Relaxed crystal structures

Ni4As3P2 (P-6m2), relaxed in r2SCAN:
{"group": "P-6m2", "cell": {"a": 3.577, "c": 11.651}, "sites": [["As", "1c", "1/3", "2/3", 0], ["Ni", "2g", 0, 0, 0.1091], ["As", "2i", "2/3", "1/3", 0.2155], ["Ni", "2g", 0, 0, 0.328], ["P", "2h", "1/3", "2/3", 0.4067]]}

Ni6As7 (P-6m2), relaxed in r2SCAN:
{"group": "P-6m2", "cell": {"a": 3.621, "c": 17.093}, "sites": [["As", "1c", "1/3", "2/3", 0], ["Ni", "2g", 0, 0, 0.0731], ["As", "2i", "2/3", "1/3", 0.1458], ["Ni", "2g", 0, 0, 0.2195], ["As", "2h", "1/3", "2/3", 0.2913], ["Ni", "2g", 0, 0, 0.3674], ["As", "2i", "2/3", "1/3", 0.428]]}

Ni5As4S2 (P-3m1), relaxed in r2SCAN:
{"group": "P-3m1", "cell": {"a": 3.556, "c": 14.847}, "sites": [["Ni", "1a", 0, 0, 0], ["As", "2d", "1/3", "2/3", 0.0848], ["Ni", "2c", 0, 0, 0.1704], ["As", "2d", "2/3", "1/3", 0.258], ["Ni", "2c", 0, 0, 0.3415], ["S", "2d", "1/3", "2/3", 0.4088]]}

Ni2Rh2As5 (P-6m2), relaxed in r2SCAN:
{"group": "P-6m2", "cell": {"a": 3.664, "c": 12.626}, "sites": [["As", "1c", "1/3", "2/3", 0], ["Ni", "2g", 0, 0, 0.0995], ["As", "2i", "2/3", "1/3", 0.1908], ["Rh", "2g", 0, 0, 0.3112], ["As", "2h", "1/3", "2/3", 0.4018]]}

Ni2Pt2As5 (P-6m2), relaxed in r2SCAN:
{"group": "P-6m2", "cell": {"a": 3.775, "c": 12.432}, "sites": [["As", "1c", "1/3", "2/3", 0], ["Ni", "2g", 0, 0, 0.0984], ["As", "2i", "2/3", "1/3", 0.1887], ["Pt", "2g", 0, 0, 0.3101], ["As", "2h", "1/3", "2/3", 0.4004]]}

Ni6As5Te3 (P-3m1), relaxed in r2SCAN:
{"group": "P-3m1", "cell": {"a": 7.324, "c": 10.888}, "sites": [["Ni", "1a", 0, 0, 0], ["Ni", "3e", 0.5, 0, 0], ["As", "2d", "2/3", "1/3", 0.112], ["As", "6i", 0.1681, 0.8319, 0.1182], ["Ni", "2c", 0, 0, 0.2279], ["Ni", "6i", 0.4988, 0.5012, 0.2273], ["As", "2d", "1/3", "2/3", 0.3278], ["Te", "6i", 0.8324, 0.1676, 0.3529]]}

Ni20As17Te8 (P-3m1), relaxed in r2SCAN:
{"group": "P-3m1", "cell": {"a": 7.306, "c": 16.755}, "sites": [["Ni", "1a", 0, 0, 0], ["Ni", "3e", 0.5, 0, 0], ["As", "2d", "2/3", "1/3", 0.0744], ["As", "6i", 0.1678, 0.8322, 0.0728], ["Ni", "2c", 0, 0, 0.1466], ["Ni", "6i", 0.4963, 0.5037, 0.1493], ["As", "2d", "1/3", "2/3", 0.2261], ["As", "6i", 0.833, 0.167, 0.2204], ["Ni", "2c", 0, 0, 0.2935], ["Ni", "6i", 0.5081, 0.4919, 0.297], ["Te", "2d", "2/3", "1/3", 0.3882], ["Te", "6i", 0.1675, 0.8325, 0.3792], ["As", "1b", 0, 0, 0.5]]}

Ni5As5Te3 (C2/m), relaxed in r2SCAN:
{"group": "C2/m", "cell": {"a": 12.859, "b": 7.033, "c": 11.6, "beta": 87.84}, "sites": [["Ni", "2a", 0, 0, 0], ["Ni", "2b", 0, 0.5, 0], ["Ni", "4e", 0.25, 0.25, 0], ["As", "4i", 0.6569, 0, 0.1054], ["As", "4i", 0.1544, 0, 0.1018], ["As", "8j", 0.9043, 0.2652, 0.116], ["Ni", "4i", -0.0239, 0, 0.2122], ["Ni", "8j", 0.2308, 0.2424, 0.2131], ["As", "4i", 0.3484, 0, 0.2833], ["Te", "4i", 0.8102, 0, 0.3356], ["Te", "8j", 0.5773, 0.2942, 0.3475]]}

Ni5As4Te2 (P-3m1), relaxed in r2SCAN:
{"group": "P-3m1", "cell": {"a": 3.656, "c": 16.372}, "sites": [["Ni", "1a", 0, 0, 0], ["As", "2d", "1/3", "2/3", 0.0741], ["Ni", "2c", 0, 0, 0.1517], ["As", "2d", "2/3", "1/3", 0.2277], ["Ni", "2c", 0, 0, 0.3027], ["Te", "2d", "1/3", "2/3", 0.3867]]}

Ni6Pb3As5 (P-3m1), relaxed in r2SCAN:
{"group": "P-3m1", "cell": {"a": 7.146, "c": 11.242}, "sites": [["Ni", "1a", 0, 0, 0], ["Ni", "3e", 0.5, 0, 0], ["As", "2d", "2/3", "1/3", 0.1323], ["As", "6i", 0.1658, 0.8342, 0.1107], ["Ni", "2c", 0, 0, 0.2147], ["Ni", "6i", 0.4848, 0.5152, 0.2214], ["As", "2d", "1/3", "2/3", 0.3502], ["Pb", "6i", 0.8325, 0.1675, 0.3745]]}
